Relaxed point defects in Cu2CdGeTe2S2 (C2)

Each is one defect in a periodic cell, named by the atoms that it adds and removes. Nearby atoms may have rearranged, and its site needn't be the most stable one. Unless it was free, the lattice is the bulk crystal's, which may come from another functional.

One S vacancy (Cd6Cu12Ge6S11Te12), loosely relaxed in r2SCAN:
47
Lattice="3.6736 -8.7505 5.2506 3.6736 8.7505 5.2506 -5.1525 0 10.478" pbc="T T T"
Cu 1.243 -2.911 3.626
Cu 1.63 3.47 4.236
Te -0.433 -1.077 4.32
Cd 3.673 -0.124 5.253
Cd 3.616 5.763 5.364
Cd 3.49 -6.269 5.614
Te 1.535 -4.188 5.873
Te 1.558 1.622 5.935
Cu -0.302 -0.054 6.726
S 4.271 -1.53 7.322
S -1.99 1.392 7.331
S 4.27 4.28 7.36
Ge 2.492 -8.154 7.54
Ge 2.356 -2.682 7.829
Ge 2.358 3.13 7.916
S 0.468 -1.482 8.355
S 0.48 4.352 8.436
Cu -1.287 2.963 8.845
Cu -1.233 -2.927 8.878
Cu 4.983 -0.069 8.92
Te 3.079 -4.207 9.829
Te -3.055 -1.324 9.8
Te 3.164 1.561 9.823
Cd 1.021 -6.08 10.431
Cd 1.222 5.854 10.432
Cd 1.047 -0.201 10.542
Te -1.013 -4.253 11.148
Te -0.996 1.704 11.149
Te 5.179 -1.289 11.195
Cu -2.128 -0.339 11.912
Cu 3.427 2.904 12.031
Cu 3.418 -2.953 12.103
S 1.727 4.365 12.533
S 1.666 -1.599 12.646
Ge -0.229 -8.515 13.127
Ge -0.144 3.199 13.134
Ge -0.199 -2.838 13.177
S 4.106 1.384 13.571
S -1.97 4.504 13.605
S -2.059 -1.611 13.694
Cu 2.403 -0.04 14.116
Te 0.463 -4.412 15.14
Te 0.627 1.62 15.056
Te 2.679 -1.284 16.385
Cu 0.842 -2.912 17.192
Cu 0.87 2.871 17.354
S 1.553 1.386 18.954

One Te vacancy (Cd8Cu16Ge8S16Te15), relaxed in r2SCAN:
63
Lattice="-5.1525 0 10.478 2.5763 -11.6674 -5.239 17.6523 -23.3348 -10.4547" pbc="T T T"
Cu 15.347 -29.113 -12.083
Cd 17.604 -26.4 -10.538
Cd 17.374 -32.505 -10.341
Te 15.638 -30.412 -9.821
Te 15.542 -24.618 -9.791
Cu 13.759 -26.263 -8.869
Cu 13.804 -20.354 -8.921
S 12.008 -24.859 -8.36
S 12.041 -19.005 -8.344
Ge 10.142 -20.189 -7.838
S 14.492 -21.903 -7.353
S 14.497 -27.761 -7.305
S 8.222 -19.005 -7.305
Cu 12.745 -23.328 -6.801
Cu 12.779 -29.184 -6.75
Te 10.919 -21.725 -5.882
Te 10.929 -15.875 -5.891
Cd 14.989 -32.148 -5.235
Cd 8.845 -17.632 -5.199
Cd 8.86 -11.808 -5.219
Te 6.711 -15.899 -4.573
Te 13.006 -24.619 -4.543
Te 13.04 -30.362 -4.434
Cu 11.25 -20.389 -3.664
Cu 11.184 -26.233 -3.633
Cu 4.93 -11.656 -3.626
Cu 5.035 -17.228 -3.185
S 3.16 -10.257 -3.194
S 9.427 -24.817 -3.149
S 9.494 -18.993 -3.117
Ge 7.576 -20.158 -2.611
Ge 7.534 -14.384 -2.578
Ge 1.307 -11.476 -2.607
Ge 1.399 -5.825 -2.176
S 11.945 -27.751 -2.113
S 11.908 -21.913 -2.074
S 5.646 -13.17 -2.063
S 5.656 -19.006 -2.026
Cu 4.228 -9.033 -1.678
Cu 10.156 -23.321 -1.578
Cu 3.922 -14.591 -1.566
Te 8.354 -21.7 -0.666
Te 8.398 -15.883 -0.631
Te 2.088 -12.999 -0.647
Cd 6.178 -11.747 0.03
Cd 6.291 -17.608 0.066
Te 4.154 -15.89 0.694
Te 4.053 -9.961 0.671
Cu 2.357 -11.721 1.595
S 0.584 -4.375 2.079
S 0.635 -10.294 2.156
Ge 4.972 -14.356 2.629
Ge -1.292 -11.478 2.675
Ge -1.258 -5.61 2.666
S 3.076 -13.186 3.18
Cu 1.319 -14.594 3.631
Cu 1.332 -8.757 3.697
Te -0.463 -12.983 4.617
Te -0.454 -7.136 4.604
Cd -2.585 -3.146 5.334
Te 1.597 -10.059 5.937
Cu -0.25 -5.836 6.869
S -1.994 -4.475 7.392
